Relaxed structures from a DFT study of these cases:
- a regular C-C bond with added O near the interface of SiO2 on the polar faces of 4H-SiC (model 4)
- a regular C-C bond near the interface of SiO2 on the polar faces of 4H-SiC (model 4)

They can include metastable forms and reference structures, such as a clean host or a free molecule. Learned potentials proposed many of the starting structures, and made any amorphous part.

A periodic cell (C92H8O63Si118, charge +1, net moment 1 μB), relaxed in r2SCAN:
281
Lattice="11.0972 0 0 -0.4268 11.089 0 -0.2095 -0.4619 25.8273" pbc="T T T"
C 8.882 4.118 0.643
C 10.212 9.21 0.551
C 1.643 0.39 0.707
C 9.735 1.121 0.714
C 6.71 1.916 0.687
C 0.759 3.326 0.708
C 7.174 9.961 0.676
C 4.179 10.664 0.739
C 3.766 2.572 0.826
C 5.919 4.712 0.805
C 2.944 5.531 0.775
C -0.046 6.276 0.758
C 8.043 7.03 0.786
C 5.067 7.734 0.823
C 2.182 8.559 0.759
Si 6.312 0.152 1.252
Si 0.348 1.606 1.339
Si 8.448 2.371 1.294
Si 10.59 4.566 1.337
Si 1.676 6.787 1.3
Si 9.767 7.519 1.304
Si 0.8 9.746 1.306
Si 8.918 10.457 1.251
Si 3.345 0.84 1.371
Si 2.474 3.815 1.351
Si 7.625 5.303 1.368
Si 4.64 6.006 1.359
Si 6.767 8.237 1.377
Si 5.441 3.054 1.512
Si 3.84 8.972 1.511
C 6.347 0.127 3.193
C 0.361 1.596 3.231
C 8.468 2.347 3.209
C 10.601 4.555 3.233
C 1.66 6.788 3.217
C 9.762 7.521 3.214
C 0.794 9.723 3.212
C 8.909 10.459 3.178
C 3.353 0.845 3.264
C 5.474 3.058 3.348
C 2.488 3.811 3.253
C 7.621 5.293 3.26
C 4.653 6.016 3.263
C 6.773 8.255 3.263
C 3.808 8.985 3.347
Si 9.748 1.101 3.835
Si -0.054 6.288 3.843
Si 10.182 9.235 3.844
Si 7.2 9.984 3.843
Si 1.641 0.36 3.863
Si 6.778 1.831 3.882
Si 3.758 2.571 3.909
Si 0.782 3.321 3.866
Si 8.902 4.059 3.868
Si 5.923 4.796 3.909
Si 2.93 5.539 3.863
Si 8.06 7.022 3.868
Si 5.084 7.74 3.913
Si 2.075 8.495 3.881
Si 4.228 10.725 3.893
C 9.746 1.102 5.737
C -0.061 6.282 5.739
C 10.179 9.241 5.738
C 7.194 9.984 5.745
C 1.643 0.364 5.755
C 6.774 1.837 5.773
C 3.772 2.577 5.786
C 0.783 3.319 5.754
C 8.901 4.056 5.758
C 5.921 4.799 5.785
C 2.927 5.541 5.753
C 8.051 7.019 5.759
C 5.07 7.753 5.788
C 2.069 8.5 5.765
C 4.219 10.724 5.778
Si 8.05 0.608 6.399
Si 5.067 1.351 6.416
Si 2.064 2.093 6.396
Si 10.177 2.822 6.389
Si 7.201 3.562 6.406
Si 4.206 4.305 6.395
Si 1.216 5.045 6.374
Si 9.331 5.783 6.38
Si 6.345 6.522 6.408
Si 3.354 7.263 6.394
Si 0.36 8.007 6.381
Si 8.472 8.75 6.378
Si 5.495 9.486 6.406
Si 2.505 10.227 6.392
Si 10.602 10.965 6.375
C -0.068 -0.116 8.269
C 8.044 0.611 8.3
C 5.066 1.348 8.316
C 2.069 2.103 8.288
C 10.175 2.821 8.294
C 7.201 3.565 8.305
C 4.211 4.301 8.281
C 1.216 5.044 8.263
C 9.324 5.784 8.274
C 6.33 6.524 8.294
C 3.35 7.26 8.285
C 0.357 8.01 8.277
C 8.465 8.753 8.273
C 5.489 9.487 8.31
C 2.504 10.228 8.286
Si 1.645 0.378 8.89
Si 9.745 1.096 8.929
Si 6.773 1.846 8.943
Si 3.782 2.583 8.914
Si 0.781 3.332 8.912
Si 8.91 4.063 8.925
Si 5.912 4.794 8.914
Si 2.925 5.525 8.892
Si -0.062 6.273 8.885
Si 8.037 7.022 8.886
Si 5.051 7.761 8.925
Si 2.074 8.498 8.897
Si 10.17 9.254 8.887
Si 7.196 9.982 8.936
Si 4.205 10.712 8.947
C 1.645 0.387 10.758
C 9.736 1.089 10.834
C 6.779 1.851 10.846
C 3.786 2.576 10.806
C 0.774 3.335 10.808
C 8.917 4.07 10.829
C 5.911 4.79 10.803
C 2.929 5.503 10.767
C -0.055 6.273 10.761
C 8.032 7.027 10.754
C 5.045 7.762 10.823
C 2.073 8.492 10.778
C 10.172 9.26 10.764
C 7.193 9.986 10.842
C 4.199 10.71 10.862
Si 9.756 7.52 11.325
Si 3.338 0.875 11.445
Si 0.35 1.601 11.408
Si 2.494 3.777 11.429
Si 7.619 5.306 11.405
Si 4.617 6.023 11.41
Si 1.662 6.746 11.371
Si 6.762 8.258 11.435
Si 0.793 9.748 11.354
Si 6.34 0.132 11.494
Si 8.492 2.353 11.484
Si 5.473 3.068 11.461
Si 10.615 4.589 11.486
Si 3.749 8.978 11.493
Si 8.899 10.447 11.512
C 9.764 7.521 13.14
C 1.711 6.682 13.218
C 0.813 9.761 13.195
C 0.332 1.594 13.264
C 2.502 3.646 13.329
C 7.634 5.339 13.28
C 4.607 6.011 13.284
C 6.769 8.253 13.328
C 6.335 0.162 13.398
C 3.281 0.964 13.352
C 8.545 2.373 13.401
C 5.615 3.109 13.397
C 10.624 4.631 13.489
C 3.728 8.986 13.467
C 8.901 10.411 13.538
Si 8.129 7.056 13.826
Si 1.589 0.348 13.871
Si 5.951 4.892 13.915
Si 2.934 5.423 13.908
Si 0.006 6.484 13.943
Si 1.897 8.416 13.946
Si 9.788 1.088 14.001
Si 6.895 1.855 14.043
C 3.299 2.425 13.99
Si 0.755 3.294 13.966
Si 8.881 4.146 14.028
Si 5.078 7.717 13.952
Si 10.336 9.092 13.953
Si 4.164 10.776 14.004
Si 7.12 9.946 14.077
O 4.605 2.787 14.357
H 2.873 2.312 14.988
C 0.372 8.012 15.167
O 8.441 7.013 15.438
O 1.439 0.428 15.518
O 5.766 4.979 15.53
O 2.848 5.396 15.532
O 10.013 1.171 15.638
O 0.78 3.019 15.607
O 8.607 4.387 15.645
O 5.347 7.539 15.568
O 4.222 10.683 15.639
O 7.043 1.914 15.662
O 6.743 9.877 15.697
Si 0.414 1.524 16.189
H 0.375 8.06 16.249
Si 8.471 5.782 16.506
Si 5.64 6.256 16.541
Si 5.431 10.227 16.635
Si 2.919 5.493 17.144
Si 6.757 1.86 17.254
O 7.075 6.09 17.333
O 9.813 5.76 17.387
O 1.467 6.113 17.535
O 4.326 6.267 17.492
O 6.232 0.381 17.581
O 5.57 2.906 17.556
O 0.541 1.46 17.77
O 4.871 9.192 17.769
O 3.21 4.104 17.919
O 8.04 2.018 18.24
Si -0.002 6.221 18.241
Si 4.504 3.432 18.649
O -0.336 7.775 18.578
Si 0.245 0.883 19.249
O 10.507 10.391 19.163
Si 4.587 9.609 19.327
O 3.934 -0.285 19.466
O 3.813 2.256 19.464
O 0.063 5.241 19.548
Si -0.006 8.958 19.633
O 5.411 4.318 19.68
O 10.134 1.789 19.849
Si 8.515 1.976 19.808
O 1.596 9.009 19.769
O 5.97 10.001 20.003
O 1.609 0.961 20.113
Si 3.227 0.967 20.189
O 2.262 6.467 20.236
O 4.043 8.354 20.203
O 7.935 3.386 20.406
Si 2.539 8.019 20.634
O 7.964 0.765 20.747
Si 1.097 5.45 20.76
Si 6.449 3.891 20.864
O 8.263 9.276 20.939
O -0.51 8.484 21.1
Si 7.075 10.346 21.089
O 1.826 4.15 21.403
O 5.814 2.595 21.591
O 8.576 6.747 21.724
O 3.655 1.083 21.758
Si 9.158 8.256 21.799
O 6.54 5.139 21.885
O 0.402 6.169 22.035
O 2.151 8.209 22.213
Si 4.582 2.161 22.518
O 6.553 10.072 22.604
Si 7.491 6.107 22.75
Si 2.457 4.369 22.901
O 3.801 3.511 22.957
Si 1.394 7.018 23.031
O 2.62 5.949 23.308
O 6.638 7.377 23.381
O 9.185 8.557 23.407
Si 6.249 8.944 23.73
O 5.208 1.535 23.886
O 8.239 5.179 23.895
O 7.656 2.549 24.048
O 4.642 9.029 23.952
O 2.97 -0.342 24.141
O 0.987 1.429 24.107
O 10.124 3.261 24.091
O 1.484 3.921 24.087
O -0.017 10.054 24.072
O 0.334 7.461 24.177
Si 10.377 8.674 24.509
Si 8.654 3.734 24.573
Si 1.471 0.003 24.674
Si 0.474 2.847 24.685
Si 6.273 2.275 24.856
Si 3.467 9.627 24.87
O 7.039 9.469 25.053
O 5.742 3.836 25.218
O 2.451 8.331 25.202
H 9.533 0.67 25.441
H 2.77 5.08 25.512
H -0.259 5.797 25.49
H 7.794 6.567 25.522
H 3.623 2.122 25.559
H 4.798 7.278 25.557

A periodic cell (C92H8O63Si118, charge +1, net moment 1 μB), relaxed in r2SCAN:
281
Lattice="11.0972 0 0 -0.4268 11.089 0 -0.2095 -0.4619 25.8273" pbc="T T T"
C 8.882 4.119 0.645
C 10.211 9.212 0.554
C 1.643 0.391 0.709
C 9.735 1.122 0.717
C 6.71 1.917 0.688
C 0.759 3.327 0.71
C 7.174 9.961 0.679
C 4.179 10.665 0.741
C 3.765 2.573 0.828
C 5.919 4.712 0.807
C 2.944 5.532 0.777
C -0.047 6.277 0.76
C 8.043 7.031 0.789
C 5.068 7.734 0.825
C 2.182 8.559 0.76
Si 6.312 0.154 1.254
Si 0.348 1.607 1.341
Si 8.447 2.372 1.296
Si 10.589 4.567 1.339
Si 1.675 6.788 1.301
Si 9.766 7.521 1.307
Si 0.799 9.748 1.308
Si 8.918 10.459 1.256
Si 3.344 0.841 1.373
Si 2.473 3.816 1.352
Si 7.626 5.304 1.371
Si 4.64 6.006 1.362
Si 6.767 8.238 1.38
Si 5.441 3.054 1.514
Si 3.84 8.973 1.513
C 6.349 0.127 3.196
C 0.362 1.596 3.234
C 8.47 2.348 3.212
C 10.601 4.556 3.236
C 1.66 6.789 3.218
C 9.763 7.522 3.217
C 0.794 9.723 3.214
C 8.911 10.46 3.182
C 3.353 0.844 3.265
C 5.475 3.058 3.349
C 2.488 3.811 3.255
C 7.623 5.293 3.262
C 4.654 6.016 3.264
C 6.775 8.255 3.266
C 3.809 8.985 3.348
Si 9.75 1.102 3.841
Si -0.054 6.288 3.847
Si 10.183 9.236 3.849
Si 7.203 9.983 3.849
Si 1.642 0.36 3.866
Si 6.78 1.831 3.885
Si 3.758 2.571 3.911
Si 0.782 3.322 3.869
Si 8.903 4.058 3.873
Si 5.925 4.795 3.912
Si 2.931 5.539 3.864
Si 8.062 7.021 3.873
Si 5.086 7.74 3.915
Si 2.075 8.495 3.884
Si 4.229 10.724 3.895
C 9.748 1.103 5.744
C -0.061 6.283 5.743
C 10.18 9.242 5.744
C 7.198 9.984 5.75
C 1.642 0.364 5.756
C 6.777 1.836 5.775
C 3.772 2.576 5.785
C 0.782 3.32 5.756
C 8.902 4.056 5.763
C 5.923 4.799 5.786
C 2.927 5.542 5.752
C 8.052 7.019 5.763
C 5.072 7.753 5.788
C 2.069 8.501 5.766
C 4.221 10.723 5.777
Si 8.053 0.608 6.407
Si 5.069 1.35 6.416
Si 2.063 2.093 6.397
Si 10.179 2.822 6.399
Si 7.203 3.561 6.413
Si 4.208 4.306 6.394
Si 1.217 5.045 6.378
Si 9.332 5.781 6.388
Si 6.347 6.521 6.412
Si 3.356 7.264 6.396
Si 0.361 8.007 6.388
Si 8.474 8.748 6.387
Si 5.498 9.486 6.41
Si 2.506 10.227 6.394
Si 10.604 10.965 6.385
C -0.066 -0.115 8.28
C 8.048 0.611 8.306
C 5.068 1.347 8.31
C 2.065 2.103 8.283
C 10.178 2.822 8.305
C 7.202 3.564 8.311
C 4.21 4.303 8.274
C 1.216 5.046 8.265
C 9.323 5.782 8.281
C 6.331 6.523 8.297
C 3.353 7.264 8.283
C 0.357 8.01 8.282
C 8.467 8.749 8.283
C 5.494 9.488 8.31
C 2.505 10.23 8.286
Si 1.647 0.382 8.899
Si 9.746 1.098 8.945
Si 6.772 1.843 8.949
Si 3.778 2.584 8.903
Si 0.785 3.336 8.923
Si 8.91 4.062 8.941
Si 5.909 4.794 8.918
Si 2.927 5.53 8.889
Si -0.065 6.273 8.893
Si 8.036 7.018 8.901
Si 5.054 7.763 8.928
Si 2.074 8.502 8.9
Si 10.172 9.254 8.902
Si 7.2 9.982 8.946
Si 4.207 10.712 8.946
C 1.654 0.392 10.768
C 6.773 1.844 10.845
C 3.783 2.576 10.774
C 0.786 3.342 10.821
C 8.916 4.065 10.845
C 5.903 4.786 10.801
C 2.932 5.513 10.756
C -0.058 6.269 10.767
C 8.03 7.015 10.769
C 5.051 7.764 10.821
C 2.075 8.495 10.776
C 10.177 9.258 10.78
C 7.201 9.982 10.849
C 9.739 1.093 10.851
C 4.206 10.705 10.852
Si 9.753 7.515 11.342
Si 3.356 0.881 11.444
Si 0.357 1.609 11.421
Si 2.516 3.79 11.428
Si 7.603 5.29 11.429
Si 4.617 6.029 11.411
Si 1.658 6.752 11.366
Si 6.767 8.256 11.447
Si 0.802 9.757 11.369
Si 6.342 0.123 11.498
Si 8.474 2.349 11.502
Si 5.461 3.061 11.452
Si 10.618 4.585 11.508
Si 3.752 8.977 11.494
Si 8.905 10.449 11.531
C 1.694 6.697 13.205
C 9.748 7.51 13.158
C 0.842 9.801 13.209
C 0.342 1.612 13.276
C 2.63 3.672 13.33
C 7.566 5.276 13.307
C 4.599 6.032 13.279
C 6.775 8.248 13.337
C 6.339 0.125 13.397
C 3.393 1.028 13.358
C 8.455 2.362 13.42
C 5.308 3.015 13.363
C 10.647 4.606 13.516
C 3.73 8.974 13.459
C 8.913 10.418 13.557
C 3.794 2.58 13.826
Si 8.097 7.015 13.84
Si 1.658 0.415 13.88
Si 5.814 4.779 13.919
Si 2.934 5.468 13.896
Si 1.902 8.424 13.944
Si 9.769 1.113 14.013
Si 6.725 1.862 14.037
Si 0.856 3.281 13.97
Si 8.858 4.114 14.043
Si 0.003 6.479 13.956
Si 5.086 7.71 13.952
Si 10.349 9.102 13.96
Si 4.181 10.751 13.995
Si 7.13 9.941 14.091
O 3.89 2.607 15.222
C 0.383 8.014 15.168
O 8.429 6.98 15.448
O 1.471 0.431 15.527
O 5.683 4.928 15.54
O 2.8 5.47 15.522
O 10.036 1.232 15.645
H 3.007 2.575 15.617
O 0.92 2.996 15.617
O 5.358 7.516 15.566
O 4.222 10.621 15.628
O 6.945 1.926 15.655
O 8.6 4.354 15.663
O 6.755 9.875 15.714
Si 0.447 1.525 16.196
H 0.388 8.069 16.25
Si 8.451 5.75 16.515
Si 5.611 6.221 16.534
Si 5.428 10.21 16.639
Si 2.894 5.507 17.136
Si 6.721 1.857 17.255
O 7.045 6.041 17.325
O 9.787 5.743 17.409
O 4.302 6.272 17.493
O 6.188 0.38 17.58
O 5.586 2.927 17.634
O 1.44 6.109 17.55
O 0.558 1.458 17.777
O 4.871 9.181 17.781
O 3.191 4.105 17.892
O 8.037 1.981 18.21
Si -0.028 6.216 18.254
O -0.363 7.772 18.585
Si 4.47 3.45 18.668
O 10.49 10.391 19.159
Si 0.232 0.883 19.252
Si 4.576 9.614 19.331
O 3.923 -0.278 19.47
O 3.76 2.272 19.468
O 0.042 5.242 19.565
Si -0.022 8.959 19.631
O 5.341 4.347 19.723
O 10.117 1.795 19.834
Si 8.494 1.972 19.781
O 1.581 9.008 19.762
O 5.955 10.007 20.017
O 1.586 0.949 20.134
Si 3.206 0.969 20.194
O 2.247 6.469 20.243
O 4.029 8.361 20.209
O 7.893 3.385 20.357
Si 2.525 8.023 20.633
O 7.956 0.77 20.743
Si 1.083 5.453 20.768
Si 6.422 3.896 20.858
O 8.253 9.278 20.941
O 10.58 8.492 21.103
Si 7.067 10.352 21.091
O 1.815 4.154 21.41
O 5.806 2.594 21.592
O 8.574 6.75 21.727
O 3.644 1.086 21.763
Si 9.152 8.261 21.8
O 6.545 5.133 21.891
O 0.391 6.172 22.046
O 2.138 8.216 22.213
Si 4.573 2.163 22.519
O 6.555 10.078 22.611
Si 7.49 6.107 22.752
Si 2.453 4.375 22.904
O 3.795 3.514 22.963
Si 1.388 7.023 23.034
O 2.616 5.956 23.31
O 6.637 7.378 23.384
O 9.181 8.561 23.41
Si 6.25 8.946 23.732
O 5.203 1.539 23.889
O 8.241 5.182 23.9
O 4.643 9.029 23.956
O 2.969 -0.343 24.143
O 0.993 1.434 24.109
O 7.655 2.551 24.05
O 10.122 3.258 24.094
O 1.48 3.93 24.094
O -0.022 10.06 24.076
O 0.332 7.467 24.185
Si 10.373 8.678 24.51
Si 8.653 3.735 24.574
Si 1.471 0.005 24.675
Si 0.474 2.849 24.687
Si 6.27 2.276 24.856
Si 3.467 9.627 24.871
O 7.039 9.469 25.057
O 5.742 3.838 25.221
O 2.452 8.331 25.205
H 9.532 0.67 25.444
H 2.771 5.081 25.514
H -0.259 5.798 25.492
H 7.795 6.567 25.525
H 3.623 2.123 25.561
H 4.8 7.279 25.559

A periodic cell (C92H8O63Si118, charge +2), relaxed in r2SCAN:
281
Lattice="11.0972 0 0 -0.4268 11.089 0 -0.2095 -0.4619 25.8273" pbc="T T T"
C 10.214 9.21 0.547
C 8.882 4.119 0.639
C 1.644 0.39 0.702
C 9.736 1.123 0.709
C 6.71 1.917 0.684
C 0.758 3.327 0.704
C 7.175 9.959 0.665
C 4.181 10.665 0.735
C 3.765 2.573 0.821
C 5.919 4.709 0.796
C 2.945 5.531 0.771
C -0.047 6.276 0.752
C 8.043 7.031 0.781
C 5.066 7.733 0.819
C 2.186 8.559 0.75
Si 6.311 0.158 1.249
Si 8.919 10.461 1.247
Si 0.347 1.609 1.335
Si 8.446 2.374 1.289
Si 2.47 3.817 1.346
Si 10.588 4.567 1.333
Si 1.673 6.789 1.295
Si 9.766 7.523 1.3
Si 0.796 9.751 1.303
Si 3.343 0.842 1.367
Si 7.626 5.306 1.364
Si 4.638 6.008 1.357
Si 6.765 8.24 1.373
Si 5.438 3.054 1.509
Si 3.84 8.978 1.509
C 6.349 0.127 3.19
C 0.362 1.595 3.228
C 8.469 2.347 3.206
C 2.488 3.811 3.25
C 10.601 4.555 3.23
C 1.661 6.789 3.212
C 9.763 7.521 3.21
C 0.795 9.723 3.208
C 8.91 10.459 3.174
C 3.354 0.845 3.26
C 5.474 3.058 3.344
C 7.621 5.293 3.255
C 4.654 6.015 3.259
C 6.774 8.256 3.259
C 3.809 8.985 3.344
Si 9.75 1.1 3.834
Si -0.053 6.286 3.842
Si 10.184 9.233 3.842
Si 7.203 9.982 3.843
Si 1.643 0.359 3.862
Si 6.781 1.83 3.88
Si 3.76 2.57 3.909
Si 0.783 3.32 3.865
Si 8.904 4.057 3.866
Si 5.925 4.793 3.908
Si 2.932 5.537 3.861
Si 8.062 7.02 3.867
Si 5.087 7.738 3.912
Si 2.077 8.494 3.881
Si 4.23 10.724 3.893
C 9.747 1.103 5.736
C -0.061 6.283 5.737
C 10.179 9.242 5.736
C 7.195 9.985 5.744
C 1.643 0.364 5.752
C 6.775 1.837 5.771
C 3.772 2.577 5.784
C 0.783 3.319 5.752
C 8.9 4.057 5.755
C 5.921 4.799 5.783
C 2.927 5.541 5.75
C 8.051 7.02 5.756
C 5.07 7.754 5.786
C 2.069 8.5 5.763
C 4.22 10.725 5.776
Si 8.051 0.608 6.4
Si 5.068 1.35 6.417
Si 2.065 2.093 6.397
Si 10.178 2.821 6.39
Si 7.203 3.561 6.407
Si 4.207 4.304 6.396
Si 1.217 5.045 6.375
Si 9.333 5.782 6.38
Si 6.346 6.521 6.409
Si 3.355 7.262 6.395
Si 0.361 8.007 6.382
Si 8.473 8.749 6.378
Si 5.497 9.485 6.407
Si 2.506 10.226 6.393
Si 10.604 10.965 6.376
C -0.068 -0.115 8.268
C 8.044 0.611 8.299
C 5.066 1.349 8.316
C 2.068 2.103 8.287
C 10.175 2.822 8.293
C 7.201 3.566 8.304
C 4.21 4.301 8.28
C 1.216 5.045 8.262
C 9.324 5.785 8.273
C 6.33 6.525 8.293
C 3.35 7.26 8.284
C 0.357 8.011 8.276
C 8.465 8.754 8.272
C 5.489 9.488 8.31
C 2.504 10.228 8.285
Si 1.644 0.38 8.892
Si 9.743 1.097 8.931
Si 6.772 1.848 8.945
Si 3.78 2.584 8.916
Si 0.779 3.334 8.915
Si 8.909 4.065 8.928
Si 5.91 4.795 8.915
Si 2.923 5.526 8.894
Si -0.064 6.275 8.887
Si 8.036 7.024 8.888
Si 5.05 7.762 8.928
Si 2.073 8.5 8.9
Si 10.169 9.256 8.889
Si 7.196 9.983 8.939
Si 4.204 10.713 8.949
C 1.646 0.387 10.759
C 9.736 1.089 10.834
C 6.781 1.851 10.846
C 3.786 2.576 10.806
C 0.774 3.336 10.808
C 8.917 4.071 10.83
C 5.912 4.79 10.802
C 2.928 5.502 10.767
C -0.055 6.274 10.761
C 8.033 7.028 10.754
C 5.045 7.762 10.823
C 2.074 8.491 10.778
C 10.172 9.261 10.765
C 7.193 9.987 10.843
C 4.199 10.709 10.862
Si 9.755 7.522 11.329
Si 3.338 0.876 11.448
Si 0.349 1.604 11.411
Si 2.493 3.777 11.433
Si 7.617 5.308 11.409
Si 4.614 6.023 11.415
Si 1.661 6.748 11.375
Si 6.761 8.258 11.439
Si 0.793 9.75 11.358
Si 6.339 0.133 11.498
Si 8.491 2.355 11.488
Si 5.471 3.069 11.465
Si 10.614 4.591 11.492
Si 3.747 8.979 11.498
Si 8.898 10.448 11.518
C 9.765 7.522 13.142
C 1.713 6.682 13.219
C 0.814 9.762 13.197
C 0.332 1.595 13.265
C 2.502 3.645 13.33
C 7.634 5.339 13.28
C 4.606 6.008 13.285
C 6.768 8.253 13.329
C 6.334 0.164 13.398
C 3.28 0.965 13.354
C 8.545 2.375 13.401
C 5.613 3.109 13.397
C 10.624 4.632 13.491
C 3.727 8.985 13.468
C 8.9 10.412 13.538
Si 8.131 7.055 13.832
Si 1.59 0.348 13.878
Si 5.955 4.892 13.923
Si 2.934 5.421 13.916
Si 0.007 6.483 13.949
Si 9.79 1.087 14.008
C 3.299 2.425 13.991
Si 0.756 3.295 13.972
Si 8.883 4.147 14.035
Si 5.08 7.714 13.959
Si 1.898 8.414 13.952
Si 10.34 9.09 13.959
Si 4.165 10.773 14.011
Si 6.897 1.854 14.052
Si 7.121 9.944 14.084
O 4.606 2.789 14.354
H 2.876 2.313 14.99
C 0.375 8.012 15.171
O 8.441 7.012 15.441
O 1.438 0.429 15.52
O 5.764 4.979 15.534
O 2.846 5.395 15.536
O 10.014 1.172 15.641
O 0.781 3.018 15.61
O 8.604 4.387 15.647
O 5.349 7.536 15.57
O 4.222 10.68 15.642
O 7.045 1.915 15.666
O 6.741 9.877 15.699
Si 0.414 1.525 16.199
H 0.377 8.057 16.253
Si 8.471 5.782 16.513
Si 5.639 6.255 16.55
Si 5.431 10.226 16.643
Si 2.917 5.492 17.151
Si 6.757 1.862 17.261
O 7.076 6.09 17.337
O 9.817 5.757 17.385
O 1.466 6.116 17.536
O 4.324 6.267 17.495
O 6.232 0.383 17.582
O 5.567 2.908 17.555
O 0.542 1.46 17.775
O 4.872 9.189 17.771
O 3.208 4.103 17.921
O 8.041 2.021 18.243
Si -0.002 6.22 18.246
O -0.341 7.772 18.582
Si 4.502 3.43 18.651
O 10.506 10.39 19.165
Si 0.244 0.882 19.256
Si 4.584 9.607 19.331
O 3.929 -0.289 19.464
O 3.814 2.253 19.466
O 0.062 5.235 19.547
Si -0.007 8.958 19.634
O 5.41 4.317 19.681
Si 8.517 1.979 19.811
O 1.595 9.005 19.768
O 10.136 1.792 19.852
O 5.966 10.007 20.006
O 1.608 0.96 20.119
Si 3.225 0.963 20.188
O 2.261 6.463 20.238
O 4.044 8.351 20.207
O 7.936 3.389 20.408
Si 2.538 8.016 20.633
O 7.966 0.767 20.75
Si 1.096 5.444 20.758
Si 6.449 3.89 20.863
O 8.259 9.275 20.937
O -0.51 8.485 21.103
Si 7.074 10.349 21.086
O 1.826 4.146 21.404
O 5.818 2.593 21.593
O 8.574 6.746 21.722
O 3.655 1.078 21.759
Si 9.155 8.255 21.793
O 6.536 5.136 21.888
O 0.398 6.162 22.034
O 2.149 8.207 22.213
Si 4.581 2.158 22.512
O 6.554 10.074 22.604
Si 7.488 6.107 22.745
Si 2.462 4.368 22.898
O 3.805 3.509 22.96
Si 1.392 7.013 23.024
O 2.62 5.948 23.31
O 6.638 7.376 23.386
O 9.181 8.555 23.406
Si 6.25 8.943 23.721
O 5.205 1.532 23.886
O 8.236 5.183 23.897
O 7.658 2.548 24.048
O 4.644 9.025 23.955
O 2.971 -0.34 24.139
O 0.981 1.427 24.104
O 10.125 3.267 24.088
O 1.493 3.919 24.091
O -0.016 10.051 24.069
O 0.336 7.457 24.178
Si 10.377 8.669 24.497
Si 8.654 3.737 24.563
Si 1.47 0.003 24.664
Si 0.475 2.849 24.676
Si 6.272 2.273 24.847
Si 3.468 9.63 24.861
O 7.037 9.475 25.051
O 5.744 3.837 25.216
O 2.448 8.335 25.203
H 9.533 0.671 25.436
H 2.77 5.081 25.507
H -0.258 5.798 25.485
H 7.795 6.566 25.517
H 3.622 2.123 25.554
H 4.798 7.279 25.553
